Relaxed structures from a DFT study of PH3 adsorbed on amorphous Al2O3 with 7.2 F per nm²

They can include metastable forms and reference structures, such as a clean host or a free molecule. Learned potentials proposed many of the starting structures, and made any amorphous part.

A slab (Al36F8H9O53P), relaxed in r2SCAN+rVV10 with the first 52 atoms held:
107
Lattice="10.3634 0 0 -0.0736 10.699 0 0 0 28" pbc="T T F"
H 0.559 4.656 5
H 9.607 0.713 5.199
H 5.632 10.403 5.731
O 0.467 5.129 5.829
O 9.748 10.666 5.761
H 9.216 6.821 6.071
O 5.081 10.394 6.52
H 5.85 3.325 6.611
H 1.074 0.032 6.696
O 8.667 6.339 6.703
O 9.895 2.857 6.856
O 7.309 9.059 6.923
O 7.394 1.112 7.008
O 5.21 2.731 7.013
O 2.407 3.369 7.13
Al 9.449 4.684 7.081
Al 1.776 5.05 7.104
O 2.843 6.349 7.106
Al 8.641 10.293 7.097
O 1.708 0.529 7.281
Al 1.059 2.227 7.485
Al 5.694 1.061 7.626
O 7.882 4.029 7.639
O 9.609 8.793 7.656
Al 8.473 2.212 7.85
Al 5.698 9.097 7.78
Al 8.071 7.673 7.858
O 3.776 9.044 8.201
Al 3.864 3.176 8.336
O 0.419 4.942 8.326
O 9.387 0.712 8.424
Al 3.141 7.388 8.432
O 4.031 1.361 8.509
O 6.329 7.542 8.528
Al 2.936 10.63 8.5
O 5.972 10.427 8.972
Al 6.879 4.149 9.114
O 0.801 2.328 9.245
O 5.134 4.168 9.174
Al 10.305 8.272 9.16
O 1.593 7.613 9.329
O 9.011 7.104 9.36
O 7.605 2.534 9.503
O 2.728 4.054 9.619
Al 0.226 0.58 9.739
O 4.096 6.629 9.674
Al 0.954 4.024 9.782
O 1.936 10.629 9.955
O 7.274 5.504 10.122
Al 5.875 6.843 10.183
O 9.971 9.604 10.252
Al 4.009 4.947 10.604
Al 8.877 5.944 10.709
Al 5.892 10.093 10.682
O 10.068 4.606 10.89
Al 8.131 1.843 11.045
Al 1.99 7.236 11.041
O 9.81 1.267 11.228
O 6.342 8.378 11.211
O 7.011 0.565 11.469
O 2.487 5.626 11.533
O 5.218 5.714 11.639
O 0.307 7.433 11.652
Al 2.601 10.428 11.685
O 4.458 10.55 11.659
Al 10.076 9.137 11.902
O 2.772 8.525 11.979
O 8.05 3.241 12.114
O 2.296 1.427 12.327
O 5.216 2.494 12.304
O 8.612 5.903 12.534
O 0.902 10.178 12.588
Al 9.55 4.279 12.716
Al 0.447 1.197 12.752
Al 5.745 0.693 12.937
F 0.418 2.999 12.938
O 8.841 8.512 12.943
Al 7.056 8.488 12.957
Al 3.613 2.326 13.054
Al 6.634 3.166 13.196
Al 2.266 5.218 13.271
Al 9.972 6.956 13.345
Al 5.144 5.953 13.371
O 0.556 5.428 13.472
O 3.21 3.867 13.602
Al 2.768 8.134 13.72
O 6.6 9.997 13.679
O 6.482 7.061 13.815
O 3.477 6.515 13.857
O 9.517 1.162 14.049
O 6.168 4.644 14
F 4.268 1.026 14.058
O 6.818 1.682 14.081
F 1.069 7.871 14.149
Al 7.668 5.644 14.338
O 8.723 4.088 14.404
Al 7.911 0.395 14.665
F 3.434 9.291 14.663
F 9.034 6.74 14.859
Al 9.418 2.623 15.14
F 8.22 9.895 15.762
F 0.507 2.954 15.859
F 8.291 1.808 16.145
P 7.038 5.912 16.789
H 5.69 5.763 17.168
H 7.306 7.184 17.327
H 7.635 5.099 17.772

A slab (Al36F8H9O53P), relaxed in r2SCAN+rVV10 with the first 52 atoms held:
107
Lattice="10.3634 0 0 -0.0736 10.699 0 0 0 28" pbc="T T F"
H 0.559 4.656 5
H 9.607 0.713 5.199
H 5.632 10.403 5.731
O 0.467 5.129 5.829
O 9.748 10.666 5.761
H 9.216 6.821 6.071
O 5.081 10.394 6.52
H 5.85 3.325 6.611
H 1.074 0.032 6.696
O 8.667 6.339 6.703
O 9.895 2.857 6.856
O 7.309 9.059 6.923
O 7.394 1.112 7.008
O 5.21 2.731 7.013
O 2.407 3.369 7.13
Al 9.449 4.684 7.081
Al 1.776 5.05 7.104
O 2.843 6.349 7.106
Al 8.641 10.293 7.097
O 1.708 0.529 7.281
Al 1.059 2.227 7.485
Al 5.694 1.061 7.626
O 7.882 4.029 7.639
O 9.609 8.793 7.656
Al 8.473 2.212 7.85
Al 5.698 9.097 7.78
Al 8.071 7.673 7.858
O 3.776 9.044 8.201
Al 3.864 3.176 8.336
O 0.419 4.942 8.326
O 9.387 0.712 8.424
Al 3.141 7.388 8.432
O 4.031 1.361 8.509
O 6.329 7.542 8.528
Al 2.936 10.63 8.5
O 5.972 10.427 8.972
Al 6.879 4.149 9.114
O 0.801 2.328 9.245
O 5.134 4.168 9.174
Al 10.305 8.272 9.16
O 1.593 7.613 9.329
O 9.011 7.104 9.36
O 7.605 2.534 9.503
O 2.728 4.054 9.619
Al 0.226 0.58 9.739
O 4.096 6.629 9.674
Al 0.954 4.024 9.782
O 1.936 10.629 9.955
O 7.274 5.504 10.122
Al 5.875 6.843 10.183
O 9.971 9.604 10.252
Al 4.009 4.947 10.604
Al 8.877 5.944 10.709
Al 5.892 10.093 10.682
O 10.068 4.606 10.89
Al 8.132 1.843 11.044
Al 1.99 7.236 11.041
O 9.81 1.267 11.228
O 6.342 8.377 11.211
O 7.012 0.564 11.469
O 2.487 5.626 11.532
O 5.218 5.714 11.639
O 0.307 7.432 11.652
Al 2.601 10.427 11.685
O 4.459 10.55 11.659
Al 10.076 9.137 11.902
O 2.772 8.525 11.979
O 8.05 3.241 12.114
O 2.297 1.427 12.328
O 5.216 2.494 12.304
O 8.612 5.903 12.534
O 0.902 10.178 12.588
Al 9.551 4.279 12.716
Al 0.448 1.197 12.752
Al 5.746 0.693 12.937
F 0.418 2.999 12.939
O 8.841 8.511 12.943
Al 7.056 8.488 12.958
Al 3.614 2.325 13.053
Al 6.635 3.166 13.196
Al 2.266 5.218 13.271
Al 9.972 6.956 13.345
Al 5.144 5.953 13.371
O 0.556 5.428 13.472
O 3.211 3.867 13.601
Al 2.769 8.134 13.719
O 6.6 9.997 13.679
O 6.483 7.061 13.815
O 3.478 6.515 13.857
O 9.518 1.161 14.049
O 6.169 4.644 14
F 4.269 1.026 14.058
O 6.819 1.681 14.081
F 1.069 7.871 14.149
Al 7.668 5.643 14.338
O 8.723 4.087 14.404
Al 7.912 0.394 14.665
F 3.434 9.292 14.662
F 9.034 6.74 14.859
Al 9.418 2.622 15.14
F 8.22 9.894 15.763
F 0.505 2.955 15.862
F 8.291 1.806 16.144
P 7.078 5.908 16.799
H 5.774 5.634 17.254
H 7.242 7.217 17.288
H 7.808 5.195 17.769

A slab (Al36F8H9O53P), relaxed in r2SCAN+rVV10 with the first 52 atoms held:
107
Lattice="10.3634 0 0 -0.0736 10.699 0 0 0 28" pbc="T T F"
H 0.559 4.656 5
H 9.607 0.713 5.199
H 5.632 10.403 5.731
O 0.467 5.129 5.829
O 9.748 10.666 5.761
H 9.216 6.821 6.071
O 5.081 10.394 6.52
H 5.85 3.325 6.611
H 1.074 0.032 6.696
O 8.667 6.339 6.703
O 9.895 2.857 6.856
O 7.309 9.059 6.923
O 7.394 1.112 7.008
O 5.21 2.731 7.013
O 2.407 3.369 7.13
Al 9.449 4.684 7.081
Al 1.776 5.05 7.104
O 2.843 6.349 7.106
Al 8.641 10.293 7.097
O 1.708 0.529 7.281
Al 1.059 2.227 7.485
Al 5.694 1.061 7.626
O 7.882 4.029 7.639
O 9.609 8.793 7.656
Al 8.473 2.212 7.85
Al 5.698 9.097 7.78
Al 8.071 7.673 7.858
O 3.776 9.044 8.201
Al 3.864 3.176 8.336
O 0.419 4.942 8.326
O 9.387 0.712 8.424
Al 3.141 7.388 8.432
O 4.031 1.361 8.509
O 6.329 7.542 8.528
Al 2.936 10.63 8.5
O 5.972 10.427 8.972
Al 6.879 4.149 9.114
O 0.801 2.328 9.245
O 5.134 4.168 9.174
Al 10.305 8.272 9.16
O 1.593 7.613 9.329
O 9.011 7.104 9.36
O 7.605 2.534 9.503
O 2.728 4.054 9.619
Al 0.226 0.58 9.739
O 4.096 6.629 9.674
Al 0.954 4.024 9.782
O 1.936 10.629 9.955
O 7.274 5.504 10.122
Al 5.875 6.843 10.183
O 9.971 9.604 10.252
Al 4.009 4.947 10.604
Al 8.877 5.945 10.709
Al 5.892 10.092 10.683
O 10.068 4.607 10.889
Al 8.132 1.842 11.044
Al 1.988 7.236 11.041
O 9.809 1.266 11.228
O 6.342 8.377 11.211
O 7.011 0.564 11.469
O 2.486 5.626 11.532
O 5.218 5.714 11.64
O 0.306 7.432 11.652
Al 2.601 10.427 11.685
O 4.459 10.549 11.66
Al 10.076 9.137 11.902
O 2.771 8.524 11.979
O 8.05 3.241 12.112
O 2.298 1.426 12.328
O 5.216 2.492 12.304
O 8.612 5.903 12.533
O 0.901 10.178 12.588
Al 9.552 4.279 12.713
Al 0.448 1.198 12.751
Al 5.745 0.692 12.938
F 0.421 3 12.932
O 8.84 8.512 12.943
Al 7.056 8.486 12.959
Al 3.613 2.326 13.054
Al 6.635 3.165 13.195
Al 2.265 5.218 13.271
Al 9.969 6.957 13.348
Al 5.143 5.954 13.371
O 0.555 5.43 13.473
O 3.211 3.868 13.601
Al 2.766 8.134 13.72
O 6.6 9.996 13.678
O 6.484 7.058 13.815
O 3.476 6.515 13.857
O 9.518 1.165 14.047
O 6.166 4.642 14
F 4.269 1.027 14.059
O 6.819 1.682 14.082
F 1.067 7.872 14.151
Al 7.669 5.643 14.335
O 8.725 4.087 14.399
Al 7.914 0.393 14.657
F 3.432 9.293 14.661
F 9.024 6.74 14.86
Al 9.423 2.624 15.138
F 0.517 2.958 15.846
F 8.232 9.909 15.764
F 8.295 1.827 16.15
P 7.015 5.678 16.793
H 5.678 6.001 17.089
H 7.108 4.461 17.495
H 7.669 6.535 17.697

A slab (Al36F8H9O53P), relaxed in r2SCAN+rVV10 with the first 52 atoms held:
107
Lattice="10.3634 0 0 -0.0736 10.699 0 0 0 28" pbc="T T F"
H 0.559 4.656 5
H 9.607 0.713 5.199
H 5.632 10.403 5.731
O 0.467 5.129 5.829
O 9.748 10.666 5.761
H 9.216 6.821 6.071
O 5.081 10.394 6.52
H 5.85 3.325 6.611
H 1.074 0.032 6.696
O 8.667 6.339 6.703
O 9.895 2.857 6.856
O 7.309 9.059 6.923
O 7.394 1.112 7.008
O 5.21 2.731 7.013
O 2.407 3.369 7.13
Al 9.449 4.684 7.081
Al 1.776 5.05 7.104
O 2.843 6.349 7.106
Al 8.641 10.293 7.097
O 1.708 0.529 7.281
Al 1.059 2.227 7.485
Al 5.694 1.061 7.626
O 7.882 4.029 7.639
O 9.609 8.793 7.656
Al 8.473 2.212 7.85
Al 5.698 9.097 7.78
Al 8.071 7.673 7.858
O 3.776 9.044 8.201
Al 3.864 3.176 8.336
O 0.419 4.942 8.326
O 9.387 0.712 8.424
Al 3.141 7.388 8.432
O 4.031 1.361 8.509
O 6.329 7.542 8.528
Al 2.936 10.63 8.5
O 5.972 10.427 8.972
Al 6.879 4.149 9.114
O 0.801 2.328 9.245
O 5.134 4.168 9.174
Al 10.305 8.272 9.16
O 1.593 7.613 9.329
O 9.011 7.104 9.36
O 7.605 2.534 9.503
O 2.728 4.054 9.619
Al 0.226 0.58 9.739
O 4.096 6.629 9.674
Al 0.954 4.024 9.782
O 1.936 10.629 9.955
O 7.274 5.504 10.122
Al 5.875 6.843 10.183
O 9.971 9.604 10.252
Al 4.009 4.947 10.604
Al 8.877 5.943 10.709
Al 5.892 10.094 10.682
O 10.068 4.605 10.891
Al 8.131 1.843 11.045
Al 1.991 7.237 11.041
O 9.81 1.267 11.228
O 6.342 8.378 11.21
O 7.011 0.565 11.469
O 2.487 5.626 11.532
O 5.218 5.714 11.639
O 0.308 7.433 11.652
Al 2.601 10.428 11.685
O 4.458 10.551 11.659
Al 10.076 9.138 11.902
O 2.773 8.525 11.979
O 8.05 3.241 12.115
O 2.296 1.427 12.327
O 5.216 2.494 12.305
O 8.613 5.903 12.534
O 0.902 10.178 12.588
Al 9.55 4.279 12.716
Al 0.447 1.197 12.752
Al 5.746 0.694 12.937
F 0.417 2.999 12.94
O 8.841 8.512 12.942
Al 7.057 8.489 12.956
Al 3.613 2.326 13.054
Al 6.634 3.166 13.198
Al 2.266 5.218 13.271
Al 9.973 6.956 13.344
Al 5.144 5.953 13.37
O 0.556 5.428 13.472
O 3.21 3.867 13.602
Al 2.769 8.134 13.72
O 6.6 9.997 13.679
O 6.482 7.062 13.812
O 3.478 6.515 13.857
O 9.517 1.161 14.049
O 6.169 4.645 14.001
F 4.268 1.026 14.057
O 6.818 1.682 14.082
F 1.07 7.871 14.149
Al 7.668 5.645 14.338
O 8.722 4.089 14.406
Al 7.911 0.395 14.666
F 3.436 9.29 14.664
F 9.036 6.74 14.858
Al 9.417 2.622 15.141
F 8.216 9.893 15.764
F 0.506 2.953 15.86
F 8.291 1.805 16.144
P 7.046 5.975 16.783
H 5.725 5.744 17.21
H 7.223 7.301 17.219
H 7.735 5.289 17.801

A slab (Al36F8H9O53P), relaxed in r2SCAN+rVV10 with the first 52 atoms held:
107
Lattice="10.3634 0 0 -0.0736 10.699 0 0 0 28" pbc="T T F"
H 0.559 4.656 5
H 9.607 0.713 5.199
H 5.632 10.403 5.731
O 0.467 5.129 5.829
O 9.748 10.666 5.761
H 9.216 6.821 6.071
O 5.081 10.394 6.52
H 5.85 3.325 6.611
H 1.074 0.032 6.696
O 8.667 6.339 6.703
O 9.895 2.857 6.856
O 7.309 9.059 6.923
O 7.394 1.112 7.008
O 5.21 2.731 7.013
O 2.407 3.369 7.13
Al 9.449 4.684 7.081
Al 1.776 5.05 7.104
O 2.843 6.349 7.106
Al 8.641 10.293 7.097
O 1.708 0.529 7.281
Al 1.059 2.227 7.485
Al 5.694 1.061 7.626
O 7.882 4.029 7.639
O 9.609 8.793 7.656
Al 8.473 2.212 7.85
Al 5.698 9.097 7.78
Al 8.071 7.673 7.858
O 3.776 9.044 8.201
Al 3.864 3.176 8.336
O 0.419 4.942 8.326
O 9.387 0.712 8.424
Al 3.141 7.388 8.432
O 4.031 1.361 8.509
O 6.329 7.542 8.528
Al 2.936 10.63 8.5
O 5.972 10.427 8.972
Al 6.879 4.149 9.114
O 0.801 2.328 9.245
O 5.134 4.168 9.174
Al 10.305 8.272 9.16
O 1.593 7.613 9.329
O 9.011 7.104 9.36
O 7.605 2.534 9.503
O 2.728 4.054 9.619
Al 0.226 0.58 9.739
O 4.096 6.629 9.674
Al 0.954 4.024 9.782
O 1.936 10.629 9.955
O 7.274 5.504 10.122
Al 5.875 6.843 10.183
O 9.971 9.604 10.252
Al 4.009 4.947 10.604
Al 8.882 5.936 10.682
Al 5.898 10.089 10.681
O 10.06 4.595 10.873
Al 8.135 1.833 11.039
Al 1.99 7.217 11.047
O 9.819 1.272 11.226
O 6.347 8.376 11.209
O 7.036 0.54 11.472
O 2.493 5.628 11.579
O 5.239 5.701 11.628
O 0.301 7.431 11.648
Al 2.607 10.426 11.679
O 4.469 10.55 11.661
Al 10.078 9.134 11.901
O 2.764 8.537 11.957
O 8.064 3.235 12.106
O 2.314 1.427 12.325
O 5.265 2.472 12.282
O 8.61 5.894 12.496
O 0.904 10.177 12.588
Al 0.46 1.194 12.747
Al 9.585 4.258 12.681
Al 5.761 0.685 12.939
F 0.454 2.995 12.934
O 8.845 8.497 12.949
Al 3.649 2.337 13.008
Al 7.055 8.486 12.955
Al 6.657 3.148 13.204
Al 9.972 6.96 13.346
Al 2.271 5.245 13.402
O 0.525 5.422 13.423
Al 5.129 5.925 13.359
O 3.331 3.921 13.499
Al 2.775 8.169 13.698
O 6.595 9.984 13.69
O 3.524 6.582 13.835
O 6.496 7.032 13.776
O 9.522 1.165 14.027
O 6.196 4.64 14.015
F 4.286 1.06 14.052
O 6.842 1.666 14.083
Al 7.696 5.637 14.109
F 1.075 7.846 14.148
O 8.717 4.082 14.37
F 3.365 9.375 14.629
Al 7.931 0.371 14.665
F 8.95 6.674 14.854
Al 9.386 2.611 15.118
F 8.31 9.849 15.7
F 0.484 2.937 15.835
F 8.299 1.76 16.133
P 2.054 5.236 16.217
H 0.839 5.374 16.916
H 2.755 6.255 16.91
H 2.572 4.152 16.95
